Relaxed crystal structures

MnInI3 (P-6c2), relaxed in r2SCAN+U+rVV10:
{"group": "P-6c2", "cell": {"a": 7.758, "c": 7.164}, "sites": [["Mn", "2a", 0, 0, 0], ["In", "2c", "1/3", "2/3", 0], ["I", "6k", 0.3143, 0.0347, 0.25]]}

MnPtI6 (R-3), relaxed in r2SCAN+U+rVV10:
{"group": "R-3", "cell": {"a": 6.935, "c": 19.053}, "sites": [["Pt", "3a", 0, 0, 0], ["Mn", "3b", 0, 0, 0.5], ["I", "18f", 0.3234, 0.3164, 0.0812]]}

MnInCrI6 (P-31c), relaxed in r2SCAN+U+rVV10:
{"group": "P-31c", "cell": {"a": 7.257, "c": 13.484}, "sites": [["Cr", "2b", 0, 0, 0], ["In", "2c", "1/3", "2/3", 0.25], ["Mn", "2d", "2/3", "1/3", 0.25], ["I", "12i", 0.3401, 0.0058, 0.1242]]}

TlMnCrI6 (P-31c), relaxed in r2SCAN+U+rVV10:
{"group": "P-31c", "cell": {"a": 7.407, "c": 13.348}, "sites": [["Cr", "2b", 0, 0, 0], ["Tl", "2c", "1/3", "2/3", 0.25], ["Mn", "2d", "2/3", "1/3", 0.25], ["I", "12i", 0.3358, 0.0449, 0.1142]]}

Cs2MnI6 (Fm-3m), relaxed in r2SCAN+U+rVV10:
{"group": "Fm-3m", "cell": {"a": 11.315}, "sites": [["Mn", "4a", 0, 0, 0], ["Cs", "8c", 0.25, 0.25, 0.25], ["I", "24e", 0.2452, 0, 0]]}

Mn3Cr2I12 (R-3), relaxed in r2SCAN+U+rVV10:
{"group": "R-3", "cell": {"a": 7.057, "c": 38.796}, "sites": [["Mn", "3a", 0, 0, 0], ["Mn", "6c", 0, 0, 0.1661], ["Cr", "6c", 0, 0, 0.4136], ["I", "18f", 0.3337, 0.347, 0.0419], ["I", "18f", 0.6658, 0.6642, 0.1235]]}

MnCrI5 (P-1), relaxed in r2SCAN+U+rVV10:
{"group": "P-1", "cell": {"a": 10.743, "b": 7.074, "c": 7.647, "alpha": 116.1, "beta": 112.77, "gamma": 69.8}, "sites": [["Cr", "2i", 0.1013, 0.1905, -0.0025], ["Mn", "2i", 0.4093, 0.7923, 0.5248], ["I", "2i", 0.9519, 0.2109, 0.2288], ["I", "2i", 0.1335, 0.6113, 0.2365], ["I", "2i", 0.346, 0.018, 0.2417], ["I", "2i", 0.5506, 0.4535, 0.2568], ["I", "2i", 0.7553, 0.8404, 0.2478]]}

MnIn2VI6 (P21/c), relaxed in r2SCAN+U+rVV10:
{"group": "P2_1/n", "cell": {"a": 7.558, "b": 8.144, "c": 11.149, "beta": 89.99}, "sites": [["Mn", "2c", 0, 0.5, 0], ["V", "2b", 0.5, 0, 0], ["In", "4e", 0.9615, 0.0987, 0.2498], ["I", "4e", 0.1025, 0.4911, 0.2516], ["I", "4e", 0.6804, 0.3081, 0.0442], ["I", "4e", 0.6837, 0.3114, 0.4554]]}

MnWI6 (R-3), relaxed in r2SCAN+U+rVV10:
{"group": "R-3", "cell": {"a": 7.055, "c": 18.915}, "sites": [["W", "3a", 0, 0, 0], ["Mn", "3b", 0, 0, 0.5], ["I", "18f", 0.3341, 0.3229, 0.0824]]}

K2MnI6 (P21/c), relaxed in r2SCAN+U+rVV10:
{"group": "P2_1/n", "cell": {"a": 7.691, "b": 7.773, "c": 11.294, "beta": 91.08}, "sites": [["Mn", "2a", 0, 0, 0], ["K", "4e", 0.9743, 0.5661, 0.2529], ["I", "4e", 0.0646, 1.0137, 0.2413], ["I", "4e", 0.2911, 0.2022, 0.9664], ["I", "4e", 0.8, 0.2935, 0.0214]]}

K2MnI6 (P21/c), relaxed in r2SCAN:
{"group": "P2_1/n", "cell": {"a": 7.84, "b": 7.96, "c": 11.302, "beta": 90.63}, "sites": [["Mn", "2a", 0, 0, 0], ["K", "4e", 0.9786, 0.5636, 0.252], ["I", "4e", 0.0643, 0.0057, 0.2372], ["I", "4e", 0.2803, 0.1974, 0.9656], ["I", "4e", 0.8046, 0.2813, 0.0243]]}
